Relaxed structures: R-3m Sr2NI(10-14) on P63/mmc MoSe2(0001)

3 cells of Sr2NI(10-14) on 11 of MoSe2(0001), with [20-2-1] along [5-4-10]; the film is strained by +1.1% and −4.4% in the plane and +1.1% along its normal. The learned potential PET-MAD placed the film on the substrate, for up to three pairs of terminations. DFT then relaxed up to 6 Å on each side of the interface, with the rest of the substrate held and the rest of the film rigid, and the same atoms of each slab alone.

The interface (21 I, 44 Mo, 21 N, 88 Se and 42 Sr atoms), relaxed in r2SCAN+rVV10:
216
Lattice="-1.655 8.5995 0 -11.5849 -2.8665 0 0 0 60.48" pbc="T T F"
Se -9.925 -1.911 7.831
Se -11.58 0.955 7.831
Se -8.27 0.955 7.831
Se -4.96 0.955 7.831
Se -1.65 0.955 7.831
Se -9.925 3.822 7.831
Se -6.615 3.822 7.831
Se -3.305 3.822 7.831
Se -8.27 6.688 7.831
Se -4.96 6.688 7.831
Se -1.65 6.688 7.831
Mo -11.582 -0.956 9.486
Mo -8.272 -0.956 9.486
Mo -4.962 -0.956 9.486
Mo -9.927 1.91 9.486
Mo -6.617 1.91 9.486
Mo -3.307 1.91 9.486
Mo -11.582 4.777 9.486
Mo -8.272 4.777 9.486
Mo -4.962 4.777 9.486
Mo -1.652 4.777 9.486
Mo -3.307 7.643 9.486
Se -9.928 -1.912 11.135
Se -11.582 0.954 11.135
Se -8.273 0.954 11.135
Se -4.963 0.954 11.135
Se -1.653 0.954 11.135
Se -9.928 3.821 11.135
Se -6.617 3.821 11.135
Se -3.308 3.821 11.135
Se -8.273 6.687 11.135
Se -4.963 6.687 11.135
Se -1.653 6.687 11.135
Se -11.585 -0.955 14.419
Se -8.275 -0.956 14.419
Se -4.965 -0.955 14.419
Se -9.93 1.911 14.419
Se -6.62 1.911 14.419
Se -3.31 1.911 14.419
Se -11.585 4.777 14.419
Se -8.275 4.778 14.419
Se -4.965 4.777 14.419
Se -1.655 4.777 14.419
Se -3.31 7.644 14.419
Mo -9.93 -1.911 16.079
Mo -11.585 0.956 16.079
Mo -8.275 0.956 16.079
Mo -4.965 0.956 16.079
Mo -1.655 0.956 16.079
Mo -9.93 3.822 16.079
Mo -6.62 3.822 16.079
Mo -3.31 3.822 16.079
Mo -8.275 6.689 16.079
Mo -4.965 6.689 16.079
Mo -1.655 6.689 16.079
Se -11.585 -0.955 17.738
Se -8.275 -0.956 17.738
Se -4.965 -0.955 17.738
Se -9.93 1.911 17.738
Se -6.62 1.911 17.738
Se -3.31 1.911 17.738
Se -11.585 4.777 17.738
Se -8.275 4.778 17.738
Se -4.965 4.777 17.738
Se -1.655 4.777 17.738
Se -3.31 7.644 17.738
Se -9.93 -1.911 20.983
Se -11.585 0.956 20.983
Se -8.275 0.956 20.983
Se -4.965 0.956 20.983
Se -1.655 0.956 20.983
Se -9.93 3.822 20.983
Se -6.62 3.822 20.983
Se -3.31 3.822 20.983
Se -8.275 6.689 20.983
Se -4.965 6.689 20.983
Se -1.655 6.689 20.983
Mo -11.585 -0.955 22.642
Mo -8.275 -0.956 22.642
Mo -4.965 -0.955 22.642
Mo -9.93 1.911 22.642
Mo -6.62 1.911 22.642
Mo -3.31 1.911 22.642
Mo -11.585 4.777 22.642
Mo -8.275 4.778 22.642
Mo -4.965 4.777 22.642
Mo -1.655 4.777 22.642
Mo -3.31 7.644 22.642
Se -9.93 -1.911 24.301
Se -11.585 0.956 24.301
Se -8.275 0.956 24.301
Se -4.965 0.956 24.301
Se -1.655 0.956 24.301
Se -9.93 3.822 24.301
Se -6.62 3.822 24.301
Se -3.31 3.822 24.301
Se -8.275 6.689 24.301
Se -4.965 6.689 24.301
Se -1.655 6.689 24.301
Se -8.276 -0.951 27.518
Se -11.594 -0.95 27.524
Se -4.964 -0.946 27.531
Se -9.946 1.919 27.523
Se -6.632 1.915 27.525
Se -3.321 1.917 27.531
Se -11.609 4.776 27.522
Se -8.286 4.785 27.52
Se -4.973 4.79 27.534
Se -1.67 4.79 27.534
Se -3.325 7.647 27.537
Mo -9.931 -1.915 29.171
Mo -11.599 0.964 29.181
Mo -8.292 0.959 29.179
Mo -4.98 0.962 29.191
Mo -1.663 0.959 29.186
Mo -9.95 3.836 29.176
Mo -6.636 3.827 29.176
Mo -3.32 3.827 29.184
Mo -8.274 6.696 29.179
Mo -4.977 6.7 29.201
Mo -1.676 6.7 29.198
Se -11.572 -0.957 30.817
Se -8.275 -0.961 30.824
Se -9.947 1.932 30.828
Se -6.652 1.919 30.83
Se -3.318 1.914 30.835
Se -8.293 4.788 30.838
Se -4.985 4.78 30.847
Se -4.977 -0.948 30.861
Se -11.597 4.786 30.859
Se -1.667 4.791 30.856
Se -3.322 7.657 30.875
Sr -11.426 2.853 33.865
Sr -7.553 3.79 33.895
Sr -3.693 4.75 33.903
I -9.004 0.527 34.112
I -5.13 1.464 34.117
I -1.298 2.432 34.113
Sr -10.419 -2.576 34.533
N -9.799 4.802 34.47
N -5.941 5.755 34.474
N -2.077 6.718 34.474
Sr -8.212 6.974 34.521
Sr -4.346 7.928 34.529
Sr -9.819 4.922 36.94
Sr -5.96 5.88 36.944
Sr -2.094 6.835 36.944
N -10.44 -2.465 37.216
N -6.579 -1.512 37.218
N -2.715 -0.557 37.222
I -11.265 1.79 37.154
I -7.402 2.744 37.164
I -3.544 3.703 37.167
Sr -8.848 -0.36 37.501
Sr -4.986 0.594 37.501
Sr -1.126 1.551 37.503
Sr -10.448 -2.446 39.866
Sr -6.586 -1.491 39.866
Sr -2.725 -0.535 39.866
N -8.85 -0.312 40.196
N -4.988 0.644 40.196
N -1.127 1.599 40.196
I -9.678 3.988 40.195
I -5.816 4.943 40.195
I -1.955 5.899 40.195
Sr -11.111 0.867 40.523
Sr -7.249 1.822 40.523
Sr -3.388 2.778 40.523
Sr -8.845 -0.264 42.873
Sr -4.984 0.692 42.873
Sr -1.122 1.647 42.873
N -11.109 0.915 43.203
N -7.247 1.871 43.203
N -3.385 2.826 43.203
I -11.937 5.214 43.202
I -8.075 6.17 43.202
I -4.214 7.125 43.202
Sr -9.508 3.049 43.53
Sr -5.646 4.004 43.53
Sr -1.785 4.96 43.53
Sr -11.104 0.963 45.88
Sr -7.242 1.918 45.88
Sr -3.381 2.874 45.88
I -8.679 -1.203 46.209
I -4.818 -0.247 46.209
I -0.956 0.708 46.209
N -9.506 3.097 46.209
N -5.644 4.053 46.209
N -1.783 5.008 46.209
Sr -11.767 4.276 46.536
Sr -7.905 5.231 46.536
Sr -4.044 6.187 46.536
Sr -9.507 3.143 48.9
Sr -5.646 4.098 48.9
Sr -1.784 5.054 48.9
N -11.778 4.275 49.177
N -7.917 5.231 49.177
N -4.055 6.186 49.177
I -10.951 0.073 49.255
I -7.09 1.029 49.255
I -3.228 1.984 49.255
Sr -10.193 6.454 49.436
Sr -6.331 7.409 49.436
Sr -2.469 8.365 49.436
Sr -11.796 4.379 51.82
Sr -7.935 5.334 51.82
Sr -4.073 6.29 51.82
N -8.537 -2.012 51.903
N -4.675 -1.057 51.903
N -0.814 -0.101 51.903
Sr -10.794 -1.024 52.403
Sr -6.933 -0.068 52.403
Sr -3.071 0.887 52.403
I -9.355 2.265 52.64
I -5.494 3.22 52.64
I -1.632 4.176 52.64

The strained slab of R-3m Sr2NI(10-14) alone (21 I, 21 N and 42 Sr atoms), relaxed in r2SCAN+rVV10:
84
Lattice="-1.655 8.5995 0 -11.5849 -2.8665 0 0 0 32" pbc="T T F"
I -9.014 0.548 6.505
I -5.153 1.503 6.508
I -1.289 2.46 6.507
Sr -11.439 2.885 6.792
Sr -7.577 3.84 6.792
Sr -3.715 4.796 6.793
N -9.832 4.834 7.316
N -5.971 5.788 7.316
N -2.109 6.744 7.316
Sr -10.442 -2.526 7.394
Sr -6.582 -1.571 7.393
Sr -2.719 -0.615 7.395
Sr -9.832 4.948 9.771
Sr -5.971 5.902 9.771
Sr -2.108 6.859 9.771
I -11.28 1.77 9.918
I -7.418 2.726 9.919
I -3.557 3.682 9.919
N -10.454 -2.428 10.034
N -6.593 -1.472 10.034
N -2.731 -0.516 10.034
Sr -8.862 -0.342 10.322
Sr -5 0.614 10.321
Sr -1.139 1.569 10.322
Sr -10.46 -2.432 12.669
Sr -6.599 -1.477 12.669
Sr -2.737 -0.521 12.669
N -8.862 -0.298 12.999
N -5.001 0.658 12.999
N -1.139 1.613 12.999
I -9.69 4.002 12.998
I -5.829 4.957 12.998
I -1.967 5.913 12.998
Sr -11.123 0.88 13.326
Sr -7.261 1.836 13.326
Sr -3.4 2.791 13.326
Sr -8.857 -0.25 15.676
Sr -4.996 0.706 15.676
Sr -1.134 1.661 15.676
N -11.121 0.929 16.006
N -7.259 1.884 16.006
N -3.398 2.84 16.006
I -11.949 5.228 16.005
I -8.088 6.184 16.005
I -4.226 7.139 16.005
Sr -9.52 3.063 16.332
Sr -5.659 4.018 16.332
Sr -1.797 4.974 16.332
Sr -11.116 0.977 18.683
Sr -7.255 1.932 18.683
Sr -3.393 2.888 18.683
I -8.691 -1.189 19.012
I -4.83 -0.234 19.012
I -0.968 0.722 19.012
N -9.518 3.111 19.012
N -5.657 4.067 19.012
N -1.795 5.022 19.012
Sr -11.779 4.289 19.339
Sr -7.918 5.245 19.339
Sr -4.056 6.2 19.339
Sr -9.52 3.156 21.703
Sr -5.658 4.112 21.703
Sr -1.796 5.068 21.703
N -11.791 4.289 21.979
N -7.929 5.244 21.979
N -4.067 6.2 21.979
I -10.963 0.087 22.058
I -7.102 1.042 22.058
I -3.24 1.998 22.058
Sr -10.205 6.468 22.238
Sr -6.343 7.423 22.238
Sr -2.482 8.379 22.238
Sr -11.809 4.393 24.623
Sr -7.947 5.348 24.623
Sr -4.085 6.303 24.623
N -8.549 -1.998 24.706
N -4.688 -1.043 24.706
N -0.826 -0.087 24.706
Sr -10.806 -1.01 25.206
Sr -6.945 -0.054 25.206
Sr -3.083 0.901 25.206
I -9.368 2.279 25.443
I -5.506 3.234 25.443
I -1.645 4.19 25.443
